Relaxed structures from a DFT study of Cu at the Σ9 (221)[1-10] symmetric tilt grain boundary in fcc Al

They can include metastable forms and reference structures, such as a clean host or a free molecule. Learned potentials proposed many of the starting structures, and made any amorphous part.

A slab (Al159Cu), relaxed in r2SCAN with the first 24 atoms held:
160
Lattice="5.6493 8.4739 0 -5.6493 8.4739 0 0 0 38.99" pbc="T T F"
Al -2.827 5.669 17.709
Al -0.002 5.669 17.709
Al 2.822 5.669 17.709
Al -0.002 14.143 17.709
Al -1.415 3.232 18.261
Al 1.41 3.232 18.261
Al -1.415 11.706 18.261
Al 1.41 11.706 18.261
Al -0.002 0.945 18.905
Al -2.827 9.419 18.905
Al -0.002 9.419 18.905
Al 2.822 9.419 18.905
Al -1.415 5.182 20.089
Al 1.41 5.182 20.089
Al -1.415 13.656 20.089
Al 1.41 13.656 20.089
Al -2.827 7.469 20.733
Al -0.002 7.469 20.733
Al 2.822 7.469 20.733
Al -0.002 15.943 20.733
Al -4.239 9.906 21.285
Al -1.415 9.906 21.285
Al 1.41 9.906 21.285
Al 4.234 9.906 21.285
Al -1.431 3.164 6.329
Al 1.393 3.164 6.329
Al -1.43 11.638 6.329
Al 1.394 11.639 6.329
Al -0.02 0.863 6.952
Al -2.844 9.337 6.952
Al -0.019 9.337 6.952
Al 2.805 9.337 6.953
Al -4.252 7.045 7.579
Al -1.428 7.046 7.579
Al 1.397 7.045 7.578
Al 4.222 7.045 7.578
Al -2.838 4.734 8.174
Al -0.014 4.734 8.174
Al 2.811 4.735 8.172
Al -0.014 13.209 8.173
Al -1.429 2.356 8.956
Al 1.396 2.356 8.956
Al -1.429 10.83 8.956
Al 1.395 10.83 8.956
Al -2.837 8.475 9.611
Al -0.012 8.475 9.61
Al 2.813 8.474 9.61
Al 5.637 8.474 9.61
Al -1.422 6.114 10.247
Al 1.403 6.114 10.246
Al -1.422 14.588 10.246
Al 1.403 14.588 10.247
Al -0.011 3.773 10.909
Al -2.835 12.247 10.909
Al -0.01 12.247 10.909
Al 2.814 12.247 10.909
Al -4.25 9.883 11.627
Al -1.425 9.883 11.627
Al 1.399 9.883 11.627
Al 4.224 9.883 11.627
Al -2.833 7.516 12.272
Al -0.008 7.516 12.272
Al 2.817 7.516 12.272
Al -0.008 15.99 12.272
Al -1.42 5.164 12.943
Al 1.404 5.165 12.943
Al -1.42 13.639 12.943
Al 1.405 13.638 12.942
Al -0.004 2.832 13.628
Al -2.828 11.306 13.628
Al -0.003 11.306 13.628
Al 2.821 11.306 13.628
Al -4.24 8.923 14.278
Al -1.414 8.923 14.278
Al 1.41 8.923 14.278
Al 4.234 8.923 14.278
Al -2.828 6.584 14.953
Al -0.003 6.583 14.953
Al 2.822 6.584 14.952
Al -0.003 15.058 14.953
Al -1.416 4.248 15.65
Al 1.409 4.248 15.649
Al -1.416 12.723 15.649
Al 1.409 12.722 15.649
Al -0.005 1.865 16.246
Al -2.829 10.339 16.246
Al -0.004 10.339 16.246
Al 2.82 10.339 16.247
Al -4.239 7.97 16.985
Al -1.414 7.971 16.985
Al 1.411 7.97 16.984
Al 4.235 7.97 16.984
Al 0 3.732 22.008
Al -2.826 12.208 22.013
Al -0.002 12.208 22.009
Al 2.823 12.209 22.009
Al -1.414 6.101 22.747
Al 1.411 6.104 22.75
Al -1.417 14.577 22.75
Al 1.408 14.575 22.748
Al -0.005 0.008 23.345
Al -2.827 8.484 23.343
Al 0.001 8.483 23.344
Al 2.822 8.481 23.351
Al -1.412 2.342 24.041
Al 1.41 2.341 24.041
Al -1.413 10.816 24.043
Al 1.411 10.816 24.041
Al -2.823 4.682 24.711
Al 0.001 4.682 24.71
Al 2.824 4.685 24.721
Al 0 13.156 24.711
Al -4.238 7.069 25.364
Al -1.415 7.068 25.362
Al 1.414 7.064 25.38
Al 4.234 7.063 25.381
Al -0.004 0.921 26.056
Al -2.829 9.401 26.052
Al -0.003 9.395 26.054
Al 2.82 9.391 26.058
Al -1.416 3.273 26.711
Al 1.412 3.283 26.72
Al 1.41 11.748 26.71
Al -1.418 11.756 26.719
Al -2.83 5.641 27.361
Al -0.013 5.637 27.352
Al 2.82 5.658 27.397
Al 0.002 14.112 27.354
Al -4.248 8.001 28.085
Al -1.404 8 28.087
Al 1.432 7.99 28.105
Al 4.213 7.99 28.101
Al -0.003 1.87 28.734
Al -2.828 10.344 28.729
Al 0.002 10.343 28.735
Al 2.825 10.359 28.729
Al -1.404 4.233 29.368
Al 1.428 4.247 29.357
Al -1.43 12.726 29.36
Al 1.401 12.71 29.366
Cu 2.814 6.549 29.949
Al -2.83 6.58 30.024
Al 0.046 6.578 30.018
Al -0.059 15.051 30.019
Al 1.426 8.938 30.776
Al 4.217 8.944 30.779
Al -4.25 8.959 30.796
Al -1.407 8.957 30.799
Al -0.001 2.8 31.381
Al -2.828 11.26 31.377
Al -0.007 11.274 31.388
Al 2.823 11.269 31.388
Al -1.411 5.085 32.01
Al 1.43 5.1 31.971
Al -1.443 13.575 31.971
Al 1.398 13.56 32.011
Al 2.818 7.363 32.529
Al -2.83 7.383 32.634
Al -0.007 7.388 32.632
Al -0.003 15.864 32.631

A slab (Al159Cu), relaxed in r2SCAN with the first 24 atoms held:
160
Lattice="5.6493 8.4739 0 -5.6493 8.4739 0 0 0 38.99" pbc="T T F"
Al -2.827 5.669 17.709
Al -0.002 5.669 17.709
Al 2.822 5.669 17.709
Al -0.002 14.143 17.709
Al -1.415 3.232 18.261
Al 1.41 3.232 18.261
Al -1.415 11.706 18.261
Al 1.41 11.706 18.261
Al -0.002 0.945 18.905
Al -2.827 9.419 18.905
Al -0.002 9.419 18.905
Al 2.822 9.419 18.905
Al -1.415 5.182 20.089
Al 1.41 5.182 20.089
Al -1.415 13.656 20.089
Al 1.41 13.656 20.089
Al -2.827 7.469 20.733
Al -0.002 7.469 20.733
Al 2.822 7.469 20.733
Al -0.002 15.943 20.733
Al -4.239 9.906 21.285
Al -1.415 9.906 21.285
Al 1.41 9.906 21.285
Al 4.234 9.906 21.285
Al -1.431 3.165 6.331
Al 1.393 3.165 6.332
Al -1.43 11.64 6.332
Al 1.394 11.641 6.331
Al -0.019 0.863 6.953
Al -2.844 9.338 6.954
Al -0.019 9.338 6.954
Al 2.805 9.338 6.954
Al -4.253 7.046 7.579
Al -1.428 7.047 7.581
Al 1.397 7.047 7.581
Al 4.222 7.046 7.579
Al -2.839 4.736 8.175
Al -0.014 4.736 8.176
Al 2.81 4.736 8.175
Al -0.014 13.21 8.175
Al -1.429 2.357 8.957
Al 1.395 2.356 8.958
Al -1.429 10.831 8.958
Al 1.396 10.831 8.958
Al -2.837 8.475 9.612
Al -0.012 8.476 9.612
Al 2.813 8.476 9.612
Al 5.638 8.475 9.611
Al -1.422 6.116 10.249
Al 1.403 6.116 10.249
Al -1.422 14.589 10.248
Al 1.403 14.589 10.248
Al -0.011 3.773 10.91
Al -2.835 12.247 10.91
Al -0.01 12.247 10.91
Al 2.814 12.247 10.91
Al -4.249 9.883 11.628
Al -1.425 9.883 11.628
Al 1.4 9.883 11.628
Al 4.225 9.883 11.628
Al -2.833 7.517 12.274
Al -0.008 7.516 12.274
Al 2.817 7.516 12.273
Al -0.008 15.99 12.273
Al -1.42 5.165 12.944
Al 1.404 5.165 12.944
Al -1.42 13.639 12.944
Al 1.405 13.639 12.944
Al -0.003 2.832 13.629
Al -2.828 11.306 13.629
Al -0.003 11.306 13.629
Al 2.821 11.307 13.629
Al -4.239 8.923 14.278
Al -1.414 8.923 14.279
Al 1.411 8.923 14.278
Al 4.235 8.923 14.279
Al -2.827 6.584 14.954
Al -0.003 6.584 14.954
Al 2.822 6.584 14.953
Al -0.002 15.058 14.953
Al -1.416 4.248 15.65
Al 1.408 4.248 15.65
Al -1.415 12.723 15.65
Al 1.409 12.722 15.65
Al -0.004 1.865 16.247
Al -2.828 10.339 16.247
Al -0.003 10.339 16.247
Al 2.821 10.339 16.246
Al -4.238 7.97 16.985
Al -1.414 7.97 16.985
Al 1.411 7.971 16.985
Al 4.236 7.969 16.985
Al -0.003 3.734 22.009
Al -2.828 12.207 22.007
Al -0.003 12.208 22.006
Al 2.823 12.209 22.009
Al -1.418 6.104 22.748
Al 1.407 6.104 22.749
Al -1.418 14.575 22.749
Al 1.407 14.577 22.748
Al -0.005 0.012 23.346
Al -2.83 8.486 23.345
Al -0.003 8.487 23.345
Al 2.821 8.487 23.346
Al -1.415 2.347 24.044
Al 1.409 2.348 24.04
Al -1.415 10.821 24.04
Al 1.41 10.822 24.04
Al -2.826 4.687 24.716
Al -0.003 4.688 24.717
Al 2.822 4.687 24.716
Al -0.002 13.161 24.715
Al -4.241 7.074 25.365
Al -1.418 7.076 25.367
Al 1.407 7.074 25.369
Al 4.232 7.07 25.369
Al -0.006 0.927 26.055
Al -2.829 9.403 26.054
Al -0.009 9.402 26.057
Al 2.814 9.4 26.058
Al -1.42 3.277 26.718
Al 1.406 3.275 26.715
Al -1.42 11.746 26.714
Al 1.404 11.75 26.715
Al 2.812 5.647 27.353
Al -2.833 5.652 27.365
Al -0.014 5.651 27.365
Al -0.009 14.123 27.354
Al -4.241 8.015 28.097
Al -1.42 8.02 28.106
Al 1.401 8.014 28.096
Al 4.23 8.013 28.083
Al -0.008 1.875 28.751
Al 2.821 10.35 28.751
Al -2.833 10.353 28.759
Al -0.006 10.353 28.759
Al -1.42 12.713 29.338
Al -1.42 4.24 29.374
Al 1.393 4.236 29.353
Al 1.418 12.708 29.354
Al -2.846 6.592 30.045
Al -0.005 6.592 30.045
Al 2.822 6.586 30.018
Al -0.023 15.059 30.017
Al 4.228 8.989 30.824
Al -4.257 8.966 30.861
Al -1.422 8.967 30.857
Al 1.414 8.966 30.859
Al 0.007 2.83 31.407
Al -2.799 11.327 31.396
Al -0.042 11.328 31.391
Al 2.798 11.304 31.406
Cu -1.425 13.609 31.721
Al -1.424 5.101 32.031
Al 1.454 5.098 32
Al 1.347 13.572 32
Al 2.867 7.322 32.641
Al -0.067 15.799 32.642
Al -2.864 7.37 32.681
Al 0.012 7.369 32.68

A slab (Al159Cu), relaxed in r2SCAN with the first 24 atoms held:
160
Lattice="5.6493 8.4739 0 -5.6493 8.4739 0 0 0 38.99" pbc="T T F"
Al -2.827 5.669 17.709
Al -0.002 5.669 17.709
Al 2.822 5.669 17.709
Al -0.002 14.143 17.709
Al -1.415 3.232 18.261
Al 1.41 3.232 18.261
Al -1.415 11.706 18.261
Al 1.41 11.706 18.261
Al -0.002 0.945 18.905
Al -2.827 9.419 18.905
Al -0.002 9.419 18.905
Al 2.822 9.419 18.905
Al -1.415 5.182 20.089
Al 1.41 5.182 20.089
Al -1.415 13.656 20.089
Al 1.41 13.656 20.089
Al -2.827 7.469 20.733
Al -0.002 7.469 20.733
Al 2.822 7.469 20.733
Al -0.002 15.943 20.733
Al -4.239 9.906 21.285
Al -1.415 9.906 21.285
Al 1.41 9.906 21.285
Al 4.234 9.906 21.285
Al -1.431 3.164 6.33
Al 1.395 3.164 6.33
Al -1.43 11.639 6.33
Al 1.394 11.638 6.33
Al -0.018 0.862 6.953
Al -2.844 9.337 6.953
Al -0.02 9.337 6.953
Al 2.806 9.336 6.953
Al -4.252 7.045 7.579
Al -1.428 7.046 7.581
Al 1.397 7.046 7.579
Al 4.222 7.046 7.579
Al -2.839 4.734 8.175
Al -0.014 4.735 8.175
Al 2.811 4.736 8.174
Al -0.014 13.209 8.174
Al -1.429 2.356 8.957
Al 1.396 2.356 8.956
Al -1.429 10.83 8.956
Al 1.395 10.83 8.957
Al -2.837 8.475 9.611
Al -0.012 8.475 9.611
Al 2.813 8.474 9.611
Al 5.638 8.475 9.611
Al -1.422 6.115 10.248
Al 1.403 6.114 10.247
Al -1.422 14.589 10.248
Al 1.402 14.589 10.247
Al -0.01 3.773 10.909
Al -2.835 12.246 10.909
Al -0.011 12.247 10.909
Al 2.814 12.247 10.909
Al -4.249 9.883 11.627
Al -1.425 9.883 11.627
Al 1.4 9.883 11.627
Al 4.225 9.883 11.627
Al -2.833 7.516 12.273
Al -0.008 7.516 12.273
Al 2.817 7.516 12.273
Al -0.008 15.99 12.273
Al -1.42 5.165 12.944
Al 1.404 5.165 12.944
Al -1.42 13.639 12.944
Al 1.405 13.639 12.944
Al -0.003 2.832 13.629
Al -2.828 11.307 13.628
Al -0.003 11.306 13.628
Al 2.822 11.306 13.628
Al -4.239 8.923 14.278
Al -1.414 8.922 14.278
Al 1.411 8.923 14.279
Al 4.235 8.923 14.278
Al -2.827 6.584 14.953
Al -0.003 6.584 14.954
Al 2.823 6.584 14.953
Al -0.003 15.058 14.953
Al -1.416 4.249 15.65
Al 1.409 12.723 15.65
Al 1.409 4.248 15.65
Al -1.415 12.723 15.651
Al -0.004 1.865 16.246
Al -2.829 10.339 16.246
Al -0.003 10.339 16.246
Al 2.821 10.339 16.246
Al -4.239 7.97 16.985
Al -1.413 7.971 16.985
Al 1.412 7.971 16.985
Al 4.235 7.97 16.984
Al -0.003 3.734 22.008
Al -2.828 12.207 22.007
Al -0.003 12.207 22.004
Al 2.822 12.207 22.008
Al -1.417 6.104 22.749
Al 1.408 6.103 22.75
Al -1.417 14.576 22.749
Al 1.407 14.577 22.748
Al -0.004 0.013 23.345
Al -2.829 8.485 23.347
Al -0.005 8.487 23.346
Al 2.821 8.488 23.345
Al 1.409 2.349 24.04
Al -1.416 2.35 24.041
Al -1.416 10.822 24.039
Al 1.409 10.823 24.041
Al -2.828 4.688 24.718
Al -0.002 4.687 24.715
Al 2.823 4.687 24.716
Al -0.003 13.161 24.714
Al -4.24 7.071 25.369
Al -1.419 7.07 25.373
Al 1.404 7.07 25.369
Al 4.234 7.071 25.366
Al -0.007 0.926 26.048
Al -0.012 9.4 26.05
Al 2.816 9.4 26.048
Al -2.833 9.4 26.053
Al -1.423 3.278 26.718
Al 1.405 3.277 26.713
Al -1.42 11.753 26.713
Al 1.408 11.754 26.719
Al -0.016 5.649 27.362
Al -2.836 5.654 27.374
Al 2.816 5.652 27.358
Al -0.005 14.122 27.364
Al -4.244 8.021 28.108
Al -1.426 8.023 28.111
Al 1.404 8.012 28.085
Al 4.231 8.012 28.084
Al -0.017 1.872 28.729
Al -0.001 10.346 28.734
Al 2.816 10.347 28.744
Al -2.834 10.357 28.743
Al -1.414 4.229 29.38
Al 1.411 4.24 29.353
Al -1.426 12.713 29.351
Al 1.397 12.702 29.379
Al -2.841 6.591 30.045
Al -0.009 6.588 30.041
Al 2.812 6.608 30.018
Al -0.018 15.061 30.038
Al 1.384 8.975 30.829
Al 4.243 8.973 30.826
Al -4.21 9.019 30.854
Al -1.459 9.021 30.855
Cu -2.832 11.378 31.111
Al 0.038 2.81 31.38
Al -0.062 11.283 31.381
Al 2.812 11.275 31.405
Al 1.438 5.042 32
Al -1.415 5.077 32.027
Al -1.465 13.517 31.999
Al 1.387 13.553 32.027
Al -2.839 7.369 32.667
Al -0.004 7.368 32.658
Al 2.811 7.363 32.652
Al -0.025 15.845 32.657

A slab (Al160Cu), relaxed in r2SCAN with the first 24 atoms held:
161
Lattice="5.6493 8.4739 0 -5.6493 8.4739 0 0 0 38.99" pbc="T T F"
Al -2.827 5.669 17.709
Al -0.002 5.669 17.709
Al 2.822 5.669 17.709
Al -0.002 14.143 17.709
Al -1.415 3.232 18.261
Al 1.41 3.232 18.261
Al -1.415 11.706 18.261
Al 1.41 11.706 18.261
Al -0.002 0.945 18.905
Al -2.827 9.419 18.905
Al -0.002 9.419 18.905
Al 2.822 9.419 18.905
Al -1.415 5.182 20.089
Al 1.41 5.182 20.089
Al -1.415 13.656 20.089
Al 1.41 13.656 20.089
Al -2.827 7.469 20.733
Al -0.002 7.469 20.733
Al 2.822 7.469 20.733
Al -0.002 15.943 20.733
Al -4.239 9.906 21.285
Al -1.415 9.906 21.285
Al 1.41 9.906 21.285
Al 4.234 9.906 21.285
Al -1.43 3.164 6.329
Al 1.394 3.164 6.328
Al -1.43 11.639 6.329
Al 1.395 11.639 6.33
Al -0.019 9.336 6.95
Al -0.018 0.863 6.953
Al -2.842 9.337 6.951
Al 2.805 9.336 6.952
Al -4.251 7.045 7.58
Al -1.427 7.046 7.579
Al 1.398 7.046 7.58
Al 4.222 7.046 7.58
Al -2.837 4.735 8.176
Al -0.013 4.735 8.173
Al 2.811 4.735 8.173
Al -0.013 13.209 8.175
Al -1.429 2.356 8.957
Al 1.396 2.356 8.956
Al -1.429 10.829 8.955
Al 1.395 10.829 8.956
Al -2.836 8.475 9.61
Al -0.011 8.475 9.61
Al 2.814 8.474 9.611
Al 5.639 8.474 9.611
Al -1.421 6.114 10.248
Al 1.403 6.115 10.248
Al -1.421 14.589 10.247
Al 1.404 14.588 10.248
Al -0.009 3.774 10.909
Al -2.834 12.248 10.908
Al -0.01 12.246 10.909
Al 2.815 12.247 10.91
Al -4.249 9.882 11.627
Al -1.425 9.883 11.626
Al 1.399 9.884 11.626
Al 4.225 9.883 11.627
Al -2.833 7.516 12.273
Al -0.008 7.516 12.272
Al 2.817 7.516 12.273
Al -0.007 15.99 12.273
Al -1.419 5.165 12.944
Al 1.406 5.165 12.944
Al -1.42 13.639 12.943
Al 1.405 13.639 12.943
Al -0.002 2.832 13.628
Al -2.827 11.306 13.627
Al -0.003 11.306 13.627
Al 2.822 11.306 13.628
Al -4.238 8.923 14.279
Al -1.415 8.923 14.278
Al 1.41 8.923 14.277
Al 4.235 8.923 14.278
Al -2.826 6.583 14.954
Al -0.003 6.583 14.953
Al 2.822 6.584 14.954
Al -0.003 15.058 14.953
Al 1.41 4.249 15.649
Al -1.416 12.723 15.649
Al 1.409 12.723 15.65
Al -1.415 4.249 15.65
Al -0.003 1.865 16.247
Al -2.828 10.338 16.246
Al -0.003 10.338 16.247
Al 2.821 10.338 16.246
Al -4.238 7.971 16.985
Al -1.413 7.97 16.984
Al 1.411 7.97 16.984
Al 4.235 7.97 16.986
Al -0.002 3.731 22.009
Al -2.827 12.205 22.009
Al -0.003 12.207 22.009
Al 2.822 12.207 22.009
Al -1.416 6.1 22.747
Al 1.408 6.097 22.746
Al -1.417 14.575 22.748
Al 1.408 14.572 22.741
Al -0.006 0.011 23.341
Al -2.828 8.485 23.341
Al -0.004 8.482 23.343
Al 2.82 8.482 23.344
Al -1.419 2.342 24.038
Al 1.408 2.344 24.045
Al -1.415 10.816 24.038
Al 1.408 10.817 24.041
Al -2.829 4.679 24.713
Al -0.004 4.68 24.713
Al 2.82 4.681 24.714
Al -0.004 13.154 24.714
Al -4.241 7.058 25.345
Al -1.415 7.061 25.366
Al 1.408 7.061 25.365
Al 4.23 7.063 25.369
Al -0.015 0.931 26.046
Al -2.829 9.404 26.046
Al -0.007 9.4 26.046
Al 2.813 9.401 26.047
Al -1.423 3.277 26.721
Al 1.402 3.273 26.733
Al -1.422 11.751 26.721
Al 1.403 11.758 26.728
Al -2.831 5.632 27.377
Al -0.007 5.627 27.371
Al 2.803 5.629 27.372
Al -0.02 14.107 27.379
Al -4.248 7.98 28.011
Al -1.416 8.001 28.065
Al 1.402 7.999 28.068
Al 4.219 8.002 28.068
Al -0.026 1.889 28.746
Al -2.82 10.362 28.747
Al -0.001 10.357 28.737
Al 2.806 10.359 28.735
Al -1.417 4.223 29.406
Al -1.433 12.7 29.407
Al 1.398 12.728 29.406
Al 1.399 4.19 29.452
Al -2.821 6.581 30.038
Al -0.006 6.582 30.025
Al 2.796 6.582 30.027
Al -0.039 15.058 30.04
Al -4.248 8.885 30.56
Al -1.394 8.978 30.765
Al 1.399 8.993 30.798
Al 4.195 8.978 30.772
Al -0.008 11.313 31.429
Al 2.803 11.314 31.428
Al -0.026 2.759 31.556
Al -2.828 11.227 31.561
Al -1.431 5.128 32.067
Al 1.391 5.114 32.052
Al -1.434 13.602 32.07
Al 1.395 13.658 32.074
Al -0.005 7.426 32.636
Al 2.79 7.426 32.64
Al -2.812 7.518 32.675
Al -0.048 15.989 32.682
Cu -4.259 9.561 32.821

A slab (Al159Cu), relaxed in r2SCAN with the first 24 atoms held:
160
Lattice="5.6493 8.4739 0 -5.6493 8.4739 0 0 0 38.99" pbc="T T F"
Al -2.827 5.669 17.709
Al -0.002 5.669 17.709
Al 2.822 5.669 17.709
Al -0.002 14.143 17.709
Al -1.415 3.232 18.261
Al 1.41 3.232 18.261
Al -1.415 11.706 18.261
Al 1.41 11.706 18.261
Al -0.002 0.945 18.905
Al -2.827 9.419 18.905
Al -0.002 9.419 18.905
Al 2.822 9.419 18.905
Al -1.415 5.182 20.089
Al 1.41 5.182 20.089
Al -1.415 13.656 20.089
Al 1.41 13.656 20.089
Al -2.827 7.469 20.733
Al -0.002 7.469 20.733
Al 2.822 7.469 20.733
Al -0.002 15.943 20.733
Al -4.239 9.906 21.285
Al -1.415 9.906 21.285
Al 1.41 9.906 21.285
Al 4.234 9.906 21.285
Al -1.431 3.166 6.331
Al 1.393 3.165 6.33
Al -1.431 11.639 6.329
Al 1.394 11.64 6.331
Al -0.019 0.865 6.956
Al -2.844 9.338 6.952
Al -0.02 9.338 6.953
Al 2.805 9.339 6.955
Al -4.252 7.047 7.581
Al -1.427 7.047 7.58
Al 1.397 7.046 7.579
Al 4.221 7.047 7.58
Al -2.838 4.736 8.175
Al -0.014 4.736 8.175
Al 2.811 4.736 8.173
Al -0.014 13.21 8.174
Al -1.429 2.358 8.959
Al 1.395 2.357 8.957
Al -1.43 10.831 8.956
Al 1.395 10.831 8.958
Al -2.837 8.476 9.612
Al -0.012 8.476 9.611
Al 2.812 8.476 9.611
Al 5.637 8.476 9.613
Al -1.422 6.115 10.248
Al 1.402 6.115 10.247
Al -1.422 14.589 10.247
Al 1.402 14.589 10.248
Al -0.011 3.774 10.91
Al -2.836 12.248 10.91
Al -0.011 12.248 10.91
Al 2.814 12.248 10.911
Al -4.25 9.884 11.628
Al -1.425 9.884 11.627
Al 1.399 9.884 11.627
Al 4.224 9.884 11.628
Al -2.833 7.517 12.273
Al -0.008 7.517 12.273
Al 2.816 7.517 12.272
Al -0.009 15.991 12.273
Al -1.42 5.165 12.944
Al 1.404 5.166 12.944
Al -1.421 13.64 12.944
Al 1.404 13.639 12.944
Al -0.004 2.833 13.628
Al -2.828 11.307 13.629
Al -0.004 11.307 13.628
Al 2.82 11.307 13.628
Al -4.239 8.924 14.278
Al -1.414 8.924 14.279
Al 1.409 8.924 14.279
Al 4.233 8.924 14.279
Al -2.827 6.584 14.954
Al -0.003 6.584 14.954
Al 2.821 6.585 14.953
Al -0.004 15.058 14.953
Al 1.409 4.249 15.649
Al -1.416 12.722 15.649
Al 1.408 12.722 15.65
Al -1.416 4.249 15.65
Al -0.005 1.866 16.247
Al -2.829 10.34 16.247
Al -0.004 10.339 16.247
Al 2.82 10.339 16.247
Al -4.239 7.971 16.985
Al -1.414 7.971 16.985
Al 1.41 7.97 16.985
Al 4.235 7.97 16.986
Al 0 3.733 22.007
Al -2.826 12.208 22.007
Al -0.001 12.21 22.009
Al 2.824 12.208 22.006
Al -1.416 6.101 22.747
Al 1.408 6.103 22.747
Al -1.416 14.578 22.748
Al 1.409 14.575 22.748
Al -0.003 0.01 23.344
Al -2.828 8.486 23.342
Al -0.003 8.486 23.343
Al 2.823 8.484 23.349
Al -1.414 2.346 24.041
Al 1.41 2.347 24.042
Al -1.413 10.822 24.04
Al 1.412 10.82 24.04
Al -2.824 4.685 24.714
Al -0.001 4.686 24.716
Al 2.825 4.685 24.715
Al 0.002 13.16 24.716
Al -4.238 7.074 25.365
Al -1.415 7.075 25.365
Al 1.409 7.072 25.369
Al 4.237 7.072 25.37
Al -0.005 0.931 26.052
Al -2.83 9.411 26.052
Al -0.004 9.407 26.052
Al 2.819 9.402 26.054
Al -1.418 3.275 26.724
Al 1.407 3.276 26.727
Al -1.414 11.75 26.726
Al 1.411 11.748 26.724
Al -2.831 5.647 27.355
Al -0.007 5.646 27.358
Al 2.816 5.642 27.351
Al -0.007 14.119 27.357
Al -4.24 8.018 28.085
Al -1.418 8.019 28.084
Al 1.404 8.019 28.081
Al 4.237 8.019 28.081
Al -2.83 10.354 28.748
Al -0.012 1.876 28.76
Al 0.004 10.348 28.761
Al 2.821 10.345 28.767
Al -1.418 4.244 29.373
Al 1.402 4.236 29.376
Al -1.41 12.709 29.377
Al 1.415 12.717 29.371
Al -2.832 6.602 30.02
Al -0.02 6.597 30.016
Al 2.818 6.578 29.967
Al 0.007 15.072 30.015
Al -4.256 8.972 30.835
Al -1.404 8.97 30.834
Al 1.436 8.96 30.882
Al 4.205 8.963 30.886
Al -0.005 2.827 31.418
Al -2.832 11.288 31.408
Al -0.008 11.298 31.418
Al 2.818 11.316 31.413
Al -1.408 5.132 32.017
Al 1.426 5.14 32.026
Al -1.439 13.611 32.026
Al 1.395 13.605 32.015
Cu 2.821 7.27 32.309
Al -2.831 7.406 32.654
Al 0.05 7.396 32.652
Al -0.061 15.869 32.654
